Relaxed structures from a DFT study of CH3NC adsorbed on Cu(111)

They can include metastable forms and reference structures, such as a clean host or a free molecule. Learned potentials proposed many of the starting structures, and made any amorphous part.

A slab (C2Cu64H3N), relaxed in rev-vdW-DF2 with the first 32 atoms held:
70
Lattice="10.2041 0 0 -5.102 8.837 0 0 0 25" pbc="T T F"
Cu 1.276 0.736 6
Cu 3.826 0.736 6
Cu 6.378 0.736 6
Cu 8.929 0.736 6
Cu 0 2.946 6
Cu 2.551 2.946 6
Cu 5.102 2.946 6
Cu 7.653 2.946 6
Cu -1.276 5.155 6
Cu 1.275 5.155 6
Cu 3.826 5.155 6
Cu 6.378 5.155 6
Cu -2.551 7.364 6
Cu 0 7.364 6
Cu 2.551 7.364 6
Cu 5.102 7.364 6
Cu 0 0 8.083
Cu 2.551 0 8.083
Cu 5.102 0 8.083
Cu 7.653 0 8.083
Cu -1.276 2.209 8.083
Cu 1.275 2.209 8.083
Cu 3.826 2.209 8.083
Cu 6.378 2.209 8.083
Cu -2.551 4.418 8.083
Cu 0 4.418 8.083
Cu 2.551 4.418 8.083
Cu 5.102 4.418 8.083
Cu -3.827 6.628 8.083
Cu -1.276 6.628 8.083
Cu 1.276 6.628 8.083
Cu 3.826 6.628 8.083
Cu -0.035 1.493 10.144
Cu 2.522 1.494 10.146
Cu 5.071 1.495 10.146
Cu 7.623 1.493 10.15
Cu -1.308 3.698 10.15
Cu 3.795 3.704 10.147
Cu -2.586 5.908 10.146
Cu -0.028 5.912 10.15
Cu 2.522 5.908 10.142
Cu 5.068 5.908 10.147
Cu -3.86 8.116 10.146
Cu 1.244 8.115 10.15
Cu 1.229 3.696 10.164
Cu 6.368 3.688 10.179
Cu -1.308 8.12 10.156
Cu 3.791 8.135 10.165
Cu 1.255 0.749 12.198
Cu 6.31 0.744 12.193
Cu 8.888 0.74 12.248
Cu 3.783 0.761 12.219
Cu -0.023 2.98 12.246
Cu 2.515 2.969 12.215
Cu 5.055 2.969 12.215
Cu -1.316 5.21 12.192
Cu 1.24 5.185 12.21
Cu 3.786 5.179 12.216
Cu 6.334 5.184 12.214
Cu -2.594 7.39 12.219
Cu -0.043 7.389 12.221
Cu 2.508 7.38 12.21
Cu 5.064 7.384 12.215
Cu 7.602 2.975 12.31
C 8.859 2.252 13.667
N -1.163 2.15 14.858
H 0.614 1.199 15.344
C -0.263 1.651 15.843
H 9.437 0.893 16.46
H 0.066 2.47 16.498

A slab (C2Cu64H3N), relaxed in rev-vdW-DF2 with the first 32 atoms held:
70
Lattice="10.2041 0 0 -5.102 8.837 0 0 0 25" pbc="T T F"
Cu 1.276 0.736 6
Cu 3.826 0.736 6
Cu 6.378 0.736 6
Cu 8.929 0.736 6
Cu 0 2.946 6
Cu 2.551 2.946 6
Cu 5.102 2.946 6
Cu 7.653 2.946 6
Cu -1.276 5.155 6
Cu 1.275 5.155 6
Cu 3.826 5.155 6
Cu 6.378 5.155 6
Cu -2.551 7.364 6
Cu 0 7.364 6
Cu 2.551 7.364 6
Cu 5.102 7.364 6
Cu 0 0 8.083
Cu 2.551 0 8.083
Cu 5.102 0 8.083
Cu 7.653 0 8.083
Cu -1.276 2.209 8.083
Cu 1.275 2.209 8.083
Cu 3.826 2.209 8.083
Cu 6.378 2.209 8.083
Cu -2.551 4.418 8.083
Cu 0 4.418 8.083
Cu 2.551 4.418 8.083
Cu 5.102 4.418 8.083
Cu -3.827 6.628 8.083
Cu -1.276 6.628 8.083
Cu 1.276 6.628 8.083
Cu 3.826 6.628 8.083
Cu -0.032 1.495 10.146
Cu 2.521 1.493 10.149
Cu 5.067 1.493 10.144
Cu 7.623 1.494 10.146
Cu -1.307 3.704 10.147
Cu 3.793 3.698 10.15
Cu -2.58 5.908 10.142
Cu -0.035 5.908 10.147
Cu 2.516 5.908 10.146
Cu 5.074 5.911 10.15
Cu -3.858 8.115 10.15
Cu 1.242 8.116 10.146
Cu 1.266 3.688 10.178
Cu 6.33 3.696 10.164
Cu -1.311 8.134 10.164
Cu 3.793 8.12 10.156
Cu 1.207 0.744 12.192
Cu 3.785 0.74 12.248
Cu 6.356 0.749 12.199
Cu 8.884 0.761 12.219
Cu -0.048 2.969 12.215
Cu 5.078 2.979 12.247
Cu 7.617 2.969 12.215
Cu -1.317 5.179 12.216
Cu 1.231 5.184 12.214
Cu 3.786 5.21 12.193
Cu 6.342 5.184 12.21
Cu -2.594 7.38 12.21
Cu -0.038 7.384 12.215
Cu 2.508 7.39 12.219
Cu 5.059 7.389 12.221
Cu 2.499 2.975 12.309
C 3.754 2.25 13.666
N 3.936 2.146 14.857
H 5.683 1.136 15.333
C 4.84 1.644 15.837
H 4.32 0.933 16.495
H 5.222 2.472 16.451

A slab (C2Cu64H3N), relaxed in rev-vdW-DF2 with the first 32 atoms held:
70
Lattice="10.2041 0 0 -5.102 8.837 0 0 0 25" pbc="T T F"
Cu 1.276 0.736 6
Cu 3.826 0.736 6
Cu 6.378 0.736 6
Cu 8.929 0.736 6
Cu 0 2.946 6
Cu 2.551 2.946 6
Cu 5.102 2.946 6
Cu 7.653 2.946 6
Cu -1.276 5.155 6
Cu 1.275 5.155 6
Cu 3.826 5.155 6
Cu 6.378 5.155 6
Cu -2.551 7.364 6
Cu 0 7.364 6
Cu 2.551 7.364 6
Cu 5.102 7.364 6
Cu 0 0 8.083
Cu 2.551 0 8.083
Cu 5.102 0 8.083
Cu 7.653 0 8.083
Cu -1.276 2.209 8.083
Cu 1.275 2.209 8.083
Cu 3.826 2.209 8.083
Cu 6.378 2.209 8.083
Cu -2.551 4.418 8.083
Cu 0 4.418 8.083
Cu 2.551 4.418 8.083
Cu 5.102 4.418 8.083
Cu -3.827 6.628 8.083
Cu -1.276 6.628 8.083
Cu 1.276 6.628 8.083
Cu 3.826 6.628 8.083
Cu -0.033 1.492 10.148
Cu 2.515 1.489 10.142
Cu 5.068 1.49 10.148
Cu -2.584 5.912 10.146
Cu 2.519 5.91 10.121
Cu -3.86 8.123 10.141
Cu -1.309 8.12 10.144
Cu 7.621 1.49 10.152
Cu -1.31 3.696 10.152
Cu 1.244 3.71 10.159
Cu 3.789 3.709 10.157
Cu 6.345 3.699 10.152
Cu -0.022 5.907 10.16
Cu 5.059 5.912 10.16
Cu 1.257 8.106 10.171
Cu 3.78 8.11 10.172
Cu 1.234 0.762 12.215
Cu 3.783 0.763 12.212
Cu 6.336 0.763 12.215
Cu 8.889 0.766 12.213
Cu 2.508 2.944 12.202
Cu -0.046 2.964 12.217
Cu 5.065 2.964 12.215
Cu 7.612 2.968 12.221
Cu -1.323 5.176 12.211
Cu 1.22 5.162 12.244
Cu 3.798 5.165 12.239
Cu 6.343 5.175 12.211
Cu -2.594 7.389 12.211
Cu -0.072 7.403 12.203
Cu 5.089 7.404 12.198
Cu 2.516 7.4 12.307
C 2.487 5.966 13.665
N 2.511 5.74 14.852
H 2.518 3.718 15.311
C 2.527 4.697 15.823
H 3.429 4.781 16.445
H 1.645 4.781 16.475

A slab (C2Cu64H3N), relaxed in rev-vdW-DF2 with the first 32 atoms held:
70
Lattice="10.2041 0 0 -5.102 8.837 0 0 0 25" pbc="T T F"
Cu 1.276 0.736 6
Cu 3.826 0.736 6
Cu 6.378 0.736 6
Cu 8.929 0.736 6
Cu 0 2.946 6
Cu 2.551 2.946 6
Cu 5.102 2.946 6
Cu 7.653 2.946 6
Cu -1.276 5.155 6
Cu 1.275 5.155 6
Cu 3.826 5.155 6
Cu 6.378 5.155 6
Cu -2.551 7.364 6
Cu 0 7.364 6
Cu 2.551 7.364 6
Cu 5.102 7.364 6
Cu 0 0 8.083
Cu 2.551 0 8.083
Cu 5.102 0 8.083
Cu 7.653 0 8.083
Cu -1.276 2.209 8.083
Cu 1.275 2.209 8.083
Cu 3.826 2.209 8.083
Cu 6.378 2.209 8.083
Cu -2.551 4.418 8.083
Cu 0 4.418 8.083
Cu 2.551 4.418 8.083
Cu 5.102 4.418 8.083
Cu -3.827 6.628 8.083
Cu -1.276 6.628 8.083
Cu 1.276 6.628 8.083
Cu 3.826 6.628 8.083
Cu -0.032 1.495 10.145
Cu 2.521 1.498 10.148
Cu 5.07 1.495 10.144
Cu 7.627 1.493 10.146
Cu 3.792 3.706 10.147
Cu -2.585 5.91 10.146
Cu -0.028 5.911 10.149
Cu 2.52 5.911 10.144
Cu 5.065 5.909 10.145
Cu -3.86 8.118 10.149
Cu 1.242 8.114 10.148
Cu -1.303 3.698 10.15
Cu 1.219 3.692 10.181
Cu 6.358 3.697 10.161
Cu -1.307 8.121 10.156
Cu 3.793 8.135 10.164
Cu 1.266 0.745 12.195
Cu 8.883 0.744 12.245
Cu 3.793 0.763 12.216
Cu 6.321 0.75 12.196
Cu 2.517 2.971 12.215
Cu 5.056 2.973 12.214
Cu 7.592 2.977 12.247
Cu -1.313 5.211 12.192
Cu 1.241 5.189 12.214
Cu 3.786 5.182 12.216
Cu 6.334 5.186 12.208
Cu -2.589 7.389 12.217
Cu -0.038 7.393 12.22
Cu 2.51 7.384 12.216
Cu 5.065 7.385 12.209
Cu -0.027 2.983 12.304
C -1.251 2.246 13.664
N 8.741 2.16 14.852
H 6.979 1.151 15.278
C 7.814 1.647 15.806
H 7.424 2.467 16.425
H 8.318 0.924 16.463

A slab (C2Cu64H3N), relaxed in rev-vdW-DF2 with the first 32 atoms held:
70
Lattice="10.2041 0 0 -5.102 8.837 0 0 0 25" pbc="T T F"
Cu 1.276 0.736 6
Cu 3.826 0.736 6
Cu 6.378 0.736 6
Cu 8.929 0.736 6
Cu 0 2.946 6
Cu 2.551 2.946 6
Cu 5.102 2.946 6
Cu 7.653 2.946 6
Cu -1.276 5.155 6
Cu 1.275 5.155 6
Cu 3.826 5.155 6
Cu 6.378 5.155 6
Cu -2.551 7.364 6
Cu 0 7.364 6
Cu 2.551 7.364 6
Cu 5.102 7.364 6
Cu 0 0 8.083
Cu 2.551 0 8.083
Cu 5.102 0 8.083
Cu 7.653 0 8.083
Cu -1.276 2.209 8.083
Cu 1.275 2.209 8.083
Cu 3.826 2.209 8.083
Cu 6.378 2.209 8.083
Cu -2.551 4.418 8.083
Cu 0 4.418 8.083
Cu 2.551 4.418 8.083
Cu 5.102 4.418 8.083
Cu -3.827 6.628 8.083
Cu -1.276 6.628 8.083
Cu 1.276 6.628 8.083
Cu 3.826 6.628 8.083
Cu -0.035 1.493 10.145
Cu 2.515 1.491 10.143
Cu 5.068 1.489 10.149
Cu 7.621 1.493 10.144
Cu -1.309 3.699 10.144
Cu 1.24 3.7 10.143
Cu 3.792 3.701 10.149
Cu -2.583 5.912 10.149
Cu 2.515 5.912 10.148
Cu 5.068 5.911 10.149
Cu -3.861 8.122 10.143
Cu 3.793 8.122 10.144
Cu 6.343 3.702 10.152
Cu -0.036 5.926 10.169
Cu -1.295 8.112 10.17
Cu 1.227 8.114 10.168
Cu 1.23 0.762 12.207
Cu 3.772 0.788 12.196
Cu 6.348 0.787 12.195
Cu 8.89 0.762 12.21
Cu -0.042 2.965 12.21
Cu 2.508 2.969 12.214
Cu 5.059 2.976 12.216
Cu 7.611 2.969 12.217
Cu -1.335 5.155 12.195
Cu 1.249 5.154 12.195
Cu 3.79 5.175 12.213
Cu 6.329 5.176 12.216
Cu -2.623 7.384 12.197
Cu 2.538 7.387 12.195
Cu 5.06 7.389 12.214
Cu -0.042 7.387 12.298
C -0.005 7.394 14.161
N 0.023 7.398 15.334
C 0.079 7.405 16.742
H 0.628 6.521 17.097
H 0.593 8.312 17.09
H -0.939 7.387 17.155
